Relaxed crystal structures

LiNbO3 (R-3), relaxed in HSE06+D3:
{"group": "R-3", "cell": {"a": 5.148, "c": 13.934}, "sites": [["Li", "6c", 0, 0, 0.1424], ["Nb", "6c", 0, 0, 0.3562], ["O", "18f", 0.0263, 0.3164, 0.255]]}

LiAsO3 (R-3), relaxed in HSE06+D3:
{"group": "R-3", "cell": {"a": 4.765, "c": 13.883}, "sites": [["Li", "6c", 0, 0, 0.1352], ["As", "6c", 0, 0, 0.3389], ["O", "18f", 0.0084, 0.3755, 0.9266]]}

CaSnO3 (R-3), relaxed in HSE06+D3:
{"group": "R-3", "cell": {"a": 5.458, "c": 15.126}, "sites": [["Ca", "6c", 0, 0, 0.1376], ["Sn", "6c", 0, 0, 0.3458], ["O", "18f", 0.0194, 0.3882, 0.9239]]}

CdGeO3 (R-3), relaxed in HSE06+D3:
{"group": "R-3", "cell": {"a": 5.076, "c": 14.87}, "sites": [["Cd", "6c", 0, 0, 0.1331], ["Ge", "6c", 0, 0, 0.3405], ["O", "18f", 0.0103, 0.3931, 0.9288]]}

CdTiO3 (R-3), relaxed in HSE06+D3:
{"group": "R-3", "cell": {"a": 5.201, "c": 14.718}, "sites": [["Cd", "6c", 0, 0, 0.1359], ["Ti", "6c", 0, 0, 0.3496], ["O", "18f", 0.0113, 0.3902, 0.9259]]}

ZnTiO3 (R-3), relaxed in HSE06+D3:
{"group": "R-3", "cell": {"a": 5.036, "c": 13.751}, "sites": [["Zn", "6c", 0, 0, 0.1389], ["Ti", "6c", 0, 0, 0.3534], ["O", "18f", 0.0164, 0.3716, 0.9212]]}

NaBiO3 (R-3), relaxed in HSE06+D3:
{"group": "R-3", "cell": {"a": 5.515, "c": 15.582}, "sites": [["Na", "6c", 0, 0, 0.1387], ["Bi", "6c", 0, 0, 0.3436], ["O", "18f", 0.0166, 0.3862, 0.9252]]}
